Relaxed crystal structures

CoAs2 (P21/c), relaxed in PBE:
{"group": "P2_1/c", "cell": {"a": 5.929, "b": 5.885, "c": 5.986, "beta": 115.85}, "sites": [["Co", "4e", 0.2279, 0.0006, 0.2138], ["As", "4e", 0.1571, 0.1356, 0.8249], ["As", "4e", 0.3467, 0.6338, 0.1314]]}

CoAs3 (Im-3), relaxed in PBE:
{"group": "Im-3", "cell": {"a": 8.264}, "sites": [["Co", "8c", 0.25, 0.25, 0.25], ["As", "24g", 0, 0.3414, 0.1517]]}

ZrCoAs (F-43m), relaxed in PBE:
{"group": "F-43m", "cell": {"a": 5.839}, "sites": [["Zr", "4a", 0, 0, 0], ["As", "4b", 0.5, 0.5, 0.5], ["Co", "4c", 0.25, 0.25, 0.25]]}

Ti2CoAs2 (Pn-3m), relaxed in PBE:
{"group": "Pn-3m", "origin": 2, "cell": {"a": 5.497}, "sites": [["Co", "2a", 0.25, 0.25, 0.25], ["As", "4b", 0, 0, 0], ["Ti", "4c", 0.5, 0.5, 0.5]]}

TiAs (Fm-3m), relaxed in PBE:
{"group": "Fm-3m", "cell": {"a": 5.189}, "sites": [["Ti", "4a", 0, 0, 0], ["As", "4b", 0.5, 0.5, 0.5]]}

Co2Sb3As3 (R-3), relaxed in PBE:
{"group": "R-3", "cell": {"a": 12.254, "c": 7.604}, "sites": [["Co", "3b", 0, 0, 0.5], ["Co", "9d", 0.5, 0, 0.5], ["As", "18f", 0.1656, -0.0029, 0.3313], ["Sb", "18f", 0.0649, 0.7881, 0.1284]]}

CeCoAs (F-43m), relaxed in PBE:
{"group": "F-43m", "cell": {"a": 6.154}, "sites": [["Ce", "4a", 0, 0, 0], ["As", "4b", 0.5, 0.5, 0.5], ["Co", "4c", 0.25, 0.25, 0.25]]}

BaCoAs (P63/mmc), relaxed in PBE:
{"group": "P6_3/mmc", "cell": {"a": 4.147, "c": 9.767}, "sites": [["Ba", "2a", 0, 0, 0], ["Co", "2c", "1/3", "2/3", 0.25], ["As", "2d", "1/3", "2/3", 0.75]]}

LiCo2Sb3As3 (R-3), relaxed in PBE:
{"group": "R-3", "cell": {"a": 12.42, "c": 7.706}, "sites": [["Co", "3b", 0, 0, 0.5], ["Co", "9d", 0.5, 0, 0.5], ["As", "18f", 0.1719, -0.002, 0.3393], ["Sb", "18f", 0.0632, 0.7919, 0.1248], ["Li", "6c", 0, 0, 0.1676]]}

Ce3Co3As4 (I-43d), relaxed in PBE:
{"group": "I-43d", "cell": {"a": 9.04}, "sites": [["Ce", "12a", 0.375, 0, 0.25], ["Co", "12b", 0.875, 0, 0.25], ["As", "16c", 0.0778, 0.0778, 0.0778]]}

Co4Sb3As9 (R3), relaxed in PBE:
{"group": "R3", "cell": {"a": 11.971, "c": 7.391}, "sites": [["Co", "3a", 0, 0, 0.5], ["Co", "9b", 0.5098, 0.0035, 0.5135], ["As", "9b", 0.1624, -0.0095, 0.3298], ["As", "9b", -0.1682, 0.0059, -0.3322], ["As", "9b", 0.0653, 0.7848, 0.1349], ["Sb", "9b", -0.062, 0.2108, -0.1187]]}

Co4As9Te3 (R3), relaxed in PBE:
{"group": "R3", "cell": {"a": 12.071, "c": 7.456}, "sites": [["Co", "3a", 0, 0, 0.5], ["Co", "9b", 0.5103, 0.0034, 0.5126], ["As", "9b", 0.1572, -0.0067, 0.3212], ["As", "9b", -0.169, 0.0041, -0.3367], ["As", "9b", 0.0654, 0.7846, 0.1344], ["Te", "9b", -0.0615, 0.2076, -0.1185]]}

Co2SbAs5 (C2/m), relaxed in PBE:
{"group": "I2/m", "cell": {"a": 8.397, "b": 8.544, "c": 8.321, "beta": 90.5}, "sites": [["Co", "4e", 0.25, 0.25, 0.25], ["Co", "4f", 0.25, 0.25, 0.75], ["Sb", "4i", 0.1478, 0, 0.3405], ["As", "4i", 0.835, 0, 0.3312], ["As", "8j", 0.0002, 0.342, 0.1525], ["As", "8j", 0.3415, 0.1504, 0.0003]]}
